Relaxed structures: Fm-3m TiN(100) on Pm-3m RuAl(100)

1 cell of TiN(100) on 1 of RuAl(100), with [01-1] along [010]; the film is strained by −0.5% and −0.5% in the plane and +0.4% along its normal. The learned potential PET-MAD placed the film on the substrate, for up to three pairs of terminations. DFT then relaxed up to 6 Å on each side of the interface, with the rest of the substrate held and the rest of the film rigid, and the same atoms of each slab alone.

The interface (4 Al, 6 N, 4 Ru and 6 Ti atoms), relaxed in r2SCAN+rVV10:
20
Lattice="2.9786 0 0 0 2.9786 0 0 0 35.84" pbc="T T F"
Al 1.49 1.49 6.547
Ru 0.001 2.977 7.813
Al 1.49 1.489 9.371
Ru 0 2.978 10.82
Al 1.489 1.488 12.325
Ru 0 2.977 13.828
Al 1.489 1.488 15.311
Ru 2.978 2.977 16.768
Ti 1.488 1.486 18.58
N 2.977 2.975 18.823
N 1.488 1.486 20.797
Ti 2.977 2.975 20.839
Ti 1.488 1.485 22.962
N 2.977 2.975 22.957
N 1.489 1.485 25.053
Ti 2.977 2.975 25.083
Ti 1.488 1.484 27.166
N 0 2.974 27.186
Ti 0 2.973 29.172
N 1.491 1.486 29.359

The strained slab of Fm-3m TiN(100) alone (6 N and 6 Ti atoms), relaxed in r2SCAN+rVV10:
12
Lattice="2.9786 0 0 0 2.9786 0 0 0 24" pbc="T T F"
N 2.976 2.973 6.682
Ti 1.486 1.484 6.855
N 1.486 1.484 8.825
Ti 2.976 2.973 8.889
Ti 1.487 1.484 10.932
N 2.976 2.973 10.98
N 1.488 1.483 13.045
Ti 2.975 2.974 13.075
Ti 1.486 1.482 15.158
N 2.978 2.972 15.178
Ti 2.978 2.971 17.164
N 1.49 1.484 17.352
